Relaxed surfaces of K2Se22Zn21 (Pm)

Miller indices refer to the conventional cell with roughly a = 7.0 Å, b = 4.0 Å, c = 37.2 Å, beta = 90.0°. A slab's termination, or an adsorbate's site, needn't be the most stable one. Unless it was free, the lattice is the bulk crystal's, which may come from another functional.

A (10-3) slab (8 K, 88 Se and 84 Zn atoms), relaxed in r2SCAN+rVV10 with the first 70 atoms held:
180
Lattice="7.9768 0 0 0 42.6555 0 0 0 27.6764" pbc="T T F"
Se 0 34.55 11.649
Se 3.988 34.55 11.649
Zn 0 10.503 11.685
Zn 3.988 10.503 11.685
Se 1.994 18.013 11.677
Se 5.983 18.013 11.677
Zn 1.994 3.984 11.79
Zn 5.983 3.984 11.79
Zn 1.994 28.064 11.992
Zn 5.983 28.064 11.992
Se 1.994 14.06 12.062
Se 5.983 14.06 12.062
Zn 1.994 0.028 12.23
Zn 5.983 0.028 12.23
Zn 1.994 24.113 12.429
Zn 5.983 24.113 12.429
K 0 31.413 12.541
K 3.988 31.413 12.541
Zn 1.994 38.713 12.653
Zn 5.983 38.713 12.653
Se 1.994 9.879 12.946
Se 5.983 9.879 12.946
Zn 1.994 20.148 12.862
Zn 5.983 20.148 12.862
Se 1.994 6.111 12.96
Se 5.983 6.111 12.96
Zn 1.994 34.767 13.095
Zn 5.983 34.767 13.095
Zn 1.994 16.165 13.288
Zn 5.983 16.165 13.288
Se 1.994 2.164 13.424
Se 5.983 2.164 13.424
Se 0 28.285 13.439
Se 3.988 28.285 13.439
Zn 1.994 12.28 13.714
Zn 5.983 12.28 13.714
Se 0 24.256 13.833
Se 3.988 24.256 13.833
Se 1.994 40.848 13.843
Se 5.983 40.848 13.843
Zn 0 6.385 14.35
Zn 3.988 6.385 14.35
Se 0 20.296 14.267
Se 3.988 20.296 14.267
Se 1.994 36.892 14.281
Se 5.983 36.892 14.281
Se 0 16.333 14.695
Se 3.988 16.333 14.695
Se 1.994 32.862 14.673
Se 5.983 32.862 14.673
Zn 0 2.304 14.83
Zn 3.988 2.304 14.83
Zn 0 26.378 15.018
Zn 3.988 26.378 15.018
Se 0 12.389 15.114
Se 3.988 12.389 15.114
Zn 0 40.992 15.246
Zn 3.988 40.992 15.246
Zn 0 22.429 15.456
Zn 3.988 22.429 15.456
K 1.994 29.727 15.569
K 5.983 29.727 15.569
Se 0 8.308 15.748
Se 3.988 8.308 15.748
Zn 0 37.034 15.685
Zn 3.988 37.034 15.685
Zn 0 18.464 15.886
Zn 3.988 18.464 15.886
Se 0 4.484 15.979
Se 3.988 4.484 15.979
Se 7.832 27.501 7.607
Se 1.845 1.713 7.774
Se 1.995 40.437 7.99
Zn 1.616 4.037 8.123
Se 7.115 23.601 8.208
Se 4.695 23.759 8.296
Se 5.983 39.282 8.265
Se 1.996 36.097 8.538
Se 0.771 19.771 8.635
Se 3.201 19.794 8.644
Se 5.978 36.92 8.693
Zn 2.805 5.879 8.829
Se 4.009 15.859 8.846
Se 7.919 15.851 8.845
Zn 7.879 25.782 9.22
K 5.977 33.766 9.176
Zn 7.969 29.008 9.323
Zn 6.542 10.191 9.413
Zn 2.499 10.291 9.373
Zn 4.083 28.434 9.406
K 2.001 33.09 9.407
Zn 0.18 40.011 9.369
Zn 3.812 40.054 9.377
Zn 4.129 25.913 9.478
Zn 3.465 1.743 9.561
Se 4.532 11.545 9.56
Se 0.507 11.618 9.573
Zn 0.375 1.613 9.673
Se 7.441 7.961 9.796
Zn 7.93 21.835 9.811
Zn 3.933 21.879 9.832
Se 3.441 8.006 9.851
Zn 0.185 36.549 9.996
Zn 3.8 36.564 10.002
Zn 0.071 17.85 10.163
Zn 3.914 17.864 10.161
Se 7.967 3.897 10.343
Se 2.056 29.894 10.298
Se 5.956 29.983 10.332
Se 4.018 3.989 10.354
Zn 0.014 14.489 10.673
Zn 4 14.52 10.69
Se 1.956 25.889 10.737
Se 7.938 42.308 10.85
Se 4.011 42.453 10.784
Se 6.099 25.962 10.928
Zn 1.457 7.832 11.331
Zn 5.592 7.799 11.307
Se 5.943 21.908 11.263
Se 1.946 22.053 11.259
Se 0.031 38.552 11.344
Se 3.958 38.582 11.34
Zn 0.007 33.19 16.045
Zn 3.981 33.194 16.041
Zn 4.019 14.514 16.337
Zn 7.947 14.516 16.339
Se 0.028 0.496 16.359
Se 4.016 0.449 16.514
Se 2.011 26.623 16.486
Se 5.995 26.723 16.454
Se 7.898 39.12 16.816
Se 1.988 22.586 16.864
Se 5.966 22.579 16.892
Se 4.052 39.208 16.994
Zn 4 11.055 17.119
Zn 7.961 11.056 17.119
Zn 1.995 8.47 17.258
Zn 5.984 8.49 17.279
Se 1.967 18.77 17.308
Se 5.99 18.84 17.331
Se 4.044 35.235 17.368
Se 7.906 35.234 17.366
Zn 2.004 4.229 17.557
Zn 5.989 4.216 17.554
Zn 0.003 6.504 17.551
Zn 3.997 6.506 17.552
Zn 5.986 16.635 17.708
Se 1.998 14.36 17.81
Zn 1.939 0.749 17.887
Zn 6.117 0.707 17.909
Se 5.981 14.387 17.854
Zn 2.022 16.595 17.884
Se 0.155 31.204 17.883
Se 3.83 31.184 17.894
Zn 1.929 39.837 17.872
Zn 6.187 24.786 18.019
Zn 1.99 24.68 18.235
Zn 5.979 31.8 18.213
Se 1.992 10.612 18.331
Se 5.981 10.623 18.368
Zn 2.566 20.962 18.481
Zn 1.984 34.817 18.555
Zn 5.972 36.104 18.605
Zn 6.16 39.338 18.586
K 3.999 27.687 18.764
K 0.03 27.751 18.766
Se 1.999 6.542 18.884
Se 5.988 6.538 18.885
Zn 2.001 32.561 19.088
Se 1.992 2.668 19.244
Se 5.963 2.653 19.236
Zn 4.841 22.506 19.191
Se 4.123 24.757 19.486
Se 1.274 41.472 19.472
Se 6.838 41.517 19.508
Se 0.032 24.815 19.57
Se 4 20.603 20.195
Se 5.993 37.645 20.233
Zn 0.575 12.827 20.53
Zn 3.416 12.825 20.534

A (10-3) slab (8 K, 88 Se and 84 Zn atoms), relaxed in r2SCAN+rVV10 with the first 70 atoms held:
180
Lattice="7.9768 0 0 0 42.6555 0 0 0 27.6764" pbc="T T F"
Se 0 34.55 11.649
Se 3.988 34.55 11.649
Zn 0 10.503 11.685
Zn 3.988 10.503 11.685
Se 1.994 18.013 11.677
Se 5.983 18.013 11.677
Zn 1.994 3.984 11.79
Zn 5.983 3.984 11.79
Zn 1.994 28.064 11.992
Zn 5.983 28.064 11.992
Se 1.994 14.06 12.062
Se 5.983 14.06 12.062
Zn 1.994 0.028 12.23
Zn 5.983 0.028 12.23
Zn 1.994 24.113 12.429
Zn 5.983 24.113 12.429
K 0 31.413 12.541
K 3.988 31.413 12.541
Zn 1.994 38.713 12.653
Zn 5.983 38.713 12.653
Se 1.994 9.879 12.946
Se 5.983 9.879 12.946
Zn 1.994 20.148 12.862
Zn 5.983 20.148 12.862
Se 1.994 6.111 12.96
Se 5.983 6.111 12.96
Zn 1.994 34.767 13.095
Zn 5.983 34.767 13.095
Zn 1.994 16.165 13.288
Zn 5.983 16.165 13.288
Se 1.994 2.164 13.424
Se 5.983 2.164 13.424
Se 0 28.285 13.439
Se 3.988 28.285 13.439
Zn 1.994 12.28 13.714
Zn 5.983 12.28 13.714
Se 0 24.256 13.833
Se 3.988 24.256 13.833
Se 1.994 40.848 13.843
Se 5.983 40.848 13.843
Zn 0 6.385 14.35
Zn 3.988 6.385 14.35
Se 0 20.296 14.267
Se 3.988 20.296 14.267
Se 1.994 36.892 14.281
Se 5.983 36.892 14.281
Se 0 16.333 14.695
Se 3.988 16.333 14.695
Se 1.994 32.862 14.673
Se 5.983 32.862 14.673
Zn 0 2.304 14.83
Zn 3.988 2.304 14.83
Zn 0 26.378 15.018
Zn 3.988 26.378 15.018
Se 0 12.389 15.114
Se 3.988 12.389 15.114
Zn 0 40.992 15.246
Zn 3.988 40.992 15.246
Zn 0 22.429 15.456
Zn 3.988 22.429 15.456
K 1.994 29.727 15.569
K 5.983 29.727 15.569
Se 0 8.308 15.748
Se 3.988 8.308 15.748
Zn 0 37.034 15.685
Zn 3.988 37.034 15.685
Zn 0 18.464 15.886
Zn 3.988 18.464 15.886
Se 0 4.484 15.979
Se 3.988 4.484 15.979
Se 7.817 27.499 7.599
Se 1.848 1.715 7.768
Se 1.995 40.42 8.002
Zn 1.621 4.04 8.117
Se 7.113 23.597 8.205
Se 4.693 23.757 8.295
Se 5.983 39.294 8.268
Se 1.996 36.106 8.537
Se 0.771 19.769 8.635
Se 3.201 19.792 8.643
Se 5.978 36.929 8.693
Zn 2.808 5.881 8.826
Se 4.011 15.858 8.843
Se 7.914 15.85 8.843
Zn 7.877 25.778 9.211
K 5.977 33.768 9.179
Zn 7.968 29.003 9.316
Zn 6.545 10.187 9.41
Zn 2.501 10.29 9.37
Zn 4.086 28.436 9.42
K 2.001 33.096 9.406
Zn 0.17 40.024 9.385
Zn 3.823 40.071 9.396
Zn 4.129 25.9 9.488
Zn 3.465 1.746 9.558
Se 4.534 11.54 9.558
Se 0.509 11.614 9.571
Zn 0.379 1.62 9.67
Se 3.442 8.003 9.85
Se 7.442 7.956 9.795
Zn 7.93 21.83 9.811
Zn 3.932 21.874 9.833
Zn 0.184 36.548 9.998
Zn 3.8 36.564 10.005
Zn 0.072 17.844 10.162
Zn 3.914 17.858 10.16
Se 7.968 3.9 10.341
Se 2.056 29.889 10.289
Se 5.958 29.983 10.328
Se 4.018 3.986 10.353
Zn 0.014 14.495 10.672
Zn 4.001 14.525 10.689
Se 1.954 25.89 10.732
Se 7.937 42.312 10.844
Se 4.012 42.452 10.778
Se 6.104 25.963 10.926
Zn 1.457 7.832 11.331
Zn 5.595 7.799 11.307
Se 5.943 21.908 11.262
Se 1.946 22.053 11.259
Se 0.031 38.551 11.346
Se 3.958 38.581 11.342
Zn 0.008 33.184 16.05
Zn 3.981 33.188 16.046
Zn 4.018 14.514 16.338
Zn 7.946 14.517 16.338
Se 0.029 0.496 16.358
Se 4.017 0.45 16.511
Se 2.01 26.623 16.484
Se 5.995 26.722 16.45
Se 7.898 39.121 16.814
Se 1.988 22.588 16.863
Se 5.966 22.578 16.892
Se 4.053 39.209 16.992
Zn 3.998 11.058 17.121
Zn 7.96 11.058 17.12
Zn 1.995 8.471 17.258
Zn 5.984 8.491 17.279
Se 1.967 18.771 17.308
Se 5.99 18.839 17.331
Se 4.04 35.235 17.367
Se 7.908 35.234 17.365
Zn 2.004 4.227 17.559
Zn 5.99 4.213 17.555
Zn 0.003 6.503 17.552
Zn 3.997 6.506 17.553
Zn 5.987 16.635 17.707
Se 1.996 14.36 17.81
Zn 1.939 0.749 17.888
Zn 6.119 0.707 17.909
Se 5.982 14.386 17.855
Zn 2.025 16.595 17.881
Se 0.144 31.19 17.872
Se 3.844 31.174 17.882
Zn 1.93 39.835 17.871
Zn 6.187 24.786 18.015
Zn 1.988 24.683 18.233
Zn 5.981 31.903 18.195
Se 1.991 10.612 18.331
Se 5.979 10.623 18.369
Zn 2.569 20.963 18.479
Zn 1.983 34.792 18.561
Zn 5.971 36.099 18.6
Zn 6.162 39.335 18.587
K 4.001 27.701 18.76
K 0.026 27.757 18.768
Se 2 6.543 18.883
Se 5.988 6.539 18.885
Zn 2 32.526 19.034
Se 1.992 2.667 19.245
Se 5.958 2.651 19.237
Zn 4.838 22.516 19.195
Se 4.121 24.767 19.482
Se 1.277 41.471 19.471
Se 6.841 41.517 19.506
Se 0.029 24.816 19.568
Se 4.003 20.608 20.194
Se 5.992 37.641 20.23
Zn 0.574 12.825 20.521
Zn 3.405 12.824 20.536

A (102) slab (4 K, 44 Se and 42 Zn atoms), relaxed in r2SCAN+rVV10 with the first 39 atoms held:
90
Lattice="3.9884 0 0 0 39.767 0 0 0 27.4069" pbc="T T F"
Zn 0 16.666 11.208
Zn 1.994 19.364 11.171
Zn 0 22.801 11.164
Se 0 34.376 11.798
Se 0 27.404 11.922
Se 1.994 30.853 11.874
Se 0 20.5 11.997
Se 1.994 23.952 11.98
Se 0 13.611 12.081
K 1.994 36.932 12.081
Se 0 6.705 12.236
Se 1.994 10.161 12.19
Se 1.994 3.252 12.286
Se 0 39.496 12.361
Se 1.994 17.222 12.501
Zn 1.994 7.868 13.041
Zn 0 11.322 12.995
Zn 1.994 14.734 12.954
Zn 1.994 0.971 13.134
Zn 0 4.412 13.089
Zn 1.994 30.9 14.318
Zn 0 34.34 14.273
Zn 0 20.467 14.438
Zn 1.994 23.98 14.431
Zn 0 27.448 14.367
Se 1.994 35.585 15.044
Se 0 32.063 15.12
Se 1.994 21.681 15.238
Se 0 25.16 15.216
Se 1.994 28.612 15.17
K 0 38.141 15.327
Se 0 11.355 15.436
Se 1.994 14.789 15.378
Se 0 4.457 15.532
Se 1.994 7.904 15.484
Se 0 18.336 15.514
Se 1.994 0.936 15.608
Zn 0 16.024 16.07
Zn 1.994 12.518 16.238
Zn 0 25.197 7.632
K 0 36.203 8.34
Zn 0 17.904 8.505
Zn 1.994 21.618 8.53
Zn 1.994 28.55 8.53
Zn 0 32.187 8.494
Se 1.994 33.41 8.534
Se 0 22.873 8.619
Se 1.994 26.224 8.641
Se 0 29.799 8.574
Se 1.994 12.217 8.691
Se 1.994 19.273 8.658
Se 0 8.817 8.834
Se 0 2.11 8.905
Se 1.994 5.446 8.885
Se 0 15.732 9.052
Se 1.994 38.403 9.148
Zn 1.994 9.91 9.589
Zn 0 13.017 9.626
Zn 0 6.555 9.683
Zn 1.994 3.181 9.759
Zn 0 39.651 9.848
Zn 1.994 26.248 11.188
Zn 0 29.712 11.22
Zn 1.994 33.213 11.156
Zn 1.994 5.599 16.187
Zn 0 9.059 16.221
Zn 0 2.099 16.25
Zn 1.994 22.483 17.548
Zn 0 19.489 17.595
Zn 1.994 35.437 17.559
Zn 1.994 28.75 17.733
Zn 0 32.13 17.652
Zn 0 25.438 17.789
Se 0 36.686 18.26
Se 0 29.867 18.52
Se 1.994 33.212 18.498
Se 0 16.069 18.642
Se 0 23.047 18.635
Se 1.994 26.478 18.586
Se 1.994 5.529 18.832
Se 0 9.109 18.769
Se 1.994 12.478 18.789
Zn 0 13.728 18.837
Zn 1.994 17.408 18.771
Se 0 1.916 18.872
Zn 1.994 3.141 18.912
Zn 0 6.782 18.875
Se 1.994 19.705 19.008
K 1.994 38.891 19.057
Zn 1.994 10.143 19.779

A (10-3) slab (4 K, 44 Se and 42 Zn atoms), relaxed in r2SCAN+rVV10 with the first 34 atoms held:
90
Lattice="3.9884 0 0 0 42.6555 0 0 0 27.6819" pbc="T T F"
Se 1.994 28.724 11.649
Se 0 2.665 11.659
Zn 1.994 14.665 11.755
Zn 0 17.247 12.094
Se 1.994 24.758 12.086
Se 0 41.295 12.058
Zn 1.994 10.728 12.199
Zn 1.994 34.809 12.401
Se 1.994 20.805 12.471
Zn 1.994 6.773 12.639
Zn 1.994 30.857 12.838
K 0 38.158 12.95
Zn 1.994 2.802 13.062
Zn 1.994 26.893 13.271
Se 1.994 12.856 13.37
Se 1.994 16.623 13.356
Zn 1.994 41.512 13.504
Zn 1.994 22.91 13.697
Se 1.994 8.908 13.833
Se 0 35.03 13.849
Zn 1.994 19.025 14.123
Se 0 31.001 14.243
Se 1.994 4.937 14.252
Se 1.994 0.981 14.69
Se 0 27.041 14.676
Zn 0 13.13 14.759
Se 0 23.078 15.105
Se 1.994 39.606 15.082
Zn 0 9.049 15.239
Zn 0 33.123 15.427
Se 0 19.133 15.524
Zn 0 5.081 15.655
Zn 0 29.173 15.866
K 1.994 36.472 15.978
Se 1.994 10.405 7.294
Se 0 34.21 8.085
Se 1.994 7.519 8.343
Zn 0 10.799 8.435
Se 0 30.304 8.495
Se 1.994 4.942 8.606
Se 1.994 0.477 8.947
Zn 1.994 24.654 8.885
Se 0 26.225 8.89
Se 0 22.719 9.254
Zn 0 16.439 9.495
Zn 0 8.096 9.702
Zn 0 32.382 9.696
Zn 0 35.771 9.749
K 1.994 40.13 9.654
Zn 0 4.51 9.933
Se 0 18.581 10.084
Zn 0 0.604 10.221
Zn 0 28.662 10.17
Se 0 14.317 10.281
Se 0 10.362 10.836
Zn 0 24.639 10.765
Se 1.994 36.784 10.768
Zn 0 21.075 11.004
Se 1.994 32.678 11.209
Se 0 6.426 11.48
Zn 0 0.966 16.149
Zn 1.994 3.151 16.092
Se 0 15.047 16.151
Zn 0 25.189 16.324
Se 0 11.197 16.411
Zn 0 39.764 16.538
Zn 0 21.312 16.761
Se 0 7.145 16.873
Se 1.994 33.359 16.88
Zn 0 17.221 17.14
Se 1.994 29.533 17.265
Se 0 3.199 17.437
Se 1.994 25.118 17.822
Zn 1.994 27.356 17.81
Se 0 41.944 17.814
Zn 1.994 7.923 18.006
Zn 1.994 11.267 17.976
Zn 0 13.912 18.232
Se 1.994 21.641 18.194
Se 0 37.723 18.168
Se 1.994 17.196 18.635
Zn 1.994 19.426 18.557
Zn 1.994 31.662 18.848
Zn 1.994 41.125 18.984
Zn 1.994 38.822 19.089
K 0 34.536 19.172
Se 1.994 13.276 19.366
Se 1.994 9.493 19.626
Se 0 31.603 20.103
Zn 1.994 23.723 21.19

A (10-2) slab (4 K, 44 Se and 42 Zn atoms), relaxed in r2SCAN+rVV10 with the first 31 atoms held:
90
Lattice="3.9884 0 0 0 39.7469 0 0 0 28.0279" pbc="T T F"
Se 0 7.519 12.244
Zn 1.994 23.983 12.2
Zn 0 1.384 12.422
Zn 0 34.34 12.355
K 1.994 37.735 12.389
Se 0 28.215 12.539
Zn 1.994 11.716 12.575
Se 1.994 17.718 12.82
Zn 1.994 20.208 13.213
Se 0 3.664 13.269
Se 1.994 13.996 13.408
Zn 0 30.504 13.389
Zn 1.994 7.873 13.612
Se 0 24.364 13.566
Se 1.994 34.778 13.752
Se 0 39.493 14.276
Zn 0 26.651 14.418
Se 1.994 10.166 14.467
Zn 1.994 4.014 14.635
Se 0 20.529 14.58
Zn 0 14.479 14.739
Se 1.994 30.857 14.756
Se 1.994 6.304 15.486
Zn 0 22.815 15.453
Zn 1.994 33.135 15.604
K 0 36.528 15.636
Zn 1.994 0.181 15.672
Zn 0 10.518 15.835
Se 0 16.592 15.828
Se 1.994 27.007 15.787
Zn 0 18.909 16.407
Se 0 2.138 7.606
Se 1.994 12.53 7.73
Se 0 22.886 7.83
Se 1.994 32.719 8.079
Zn 0 30.918 8.48
Zn 1.994 2.369 8.828
Se 1.994 8.986 8.833
Zn 0 12.434 8.884
K 0 39.115 8.908
Zn 0 16.925 9.065
Se 1.994 29.433 9.148
Zn 0 24.683 9.226
Zn 1.994 6.787 9.258
Se 0 19.134 9.276
Zn 1.994 34.677 9.396
Zn 0 21.693 9.817
Se 1.994 4.673 10.098
Se 0 14.966 10.19
Zn 0 9.196 10.309
Se 1.994 25.598 10.289
Zn 1.994 31.582 10.305
Se 0 35.801 10.26
Se 1.994 0.896 11.05
Zn 1.994 27.873 11.148
Se 0 11.419 11.243
Se 1.994 21.71 11.295
Zn 0 5.223 11.428
Zn 1.994 15.521 11.516
Zn 0 18.326 11.521
Se 0 32.073 11.565
Se 1.994 2.453 16.461
Zn 1.994 29.295 16.602
Se 0 12.854 16.697
Se 1.994 23.065 16.78
Zn 0 6.623 16.88
Se 0 33.622 16.975
Zn 1.994 16.94 17.439
Zn 0 2.944 17.724
Se 0 8.918 17.717
Zn 1.994 25.284 17.712
Se 1.994 19.257 17.782
Se 1.994 38.472 17.763
Zn 0 15.083 17.927
Se 0 29.838 17.935
Zn 1.994 12.841 18.332
Zn 0 39.591 18.632
Zn 1.994 9.794 18.806
Zn 0 27.712 18.758
Se 0 5.095 18.878
Zn 1.994 21.883 19.043
K 1.994 35.135 19.115
Se 0 25.513 19.184
Zn 0 32.127 19.208
Se 1.994 15.283 19.273
Zn 1.994 3.598 19.562
Se 0 1.808 19.947
Se 1.994 11.544 20.238
Se 0 21.959 20.21
Se 1.994 32.377 20.426
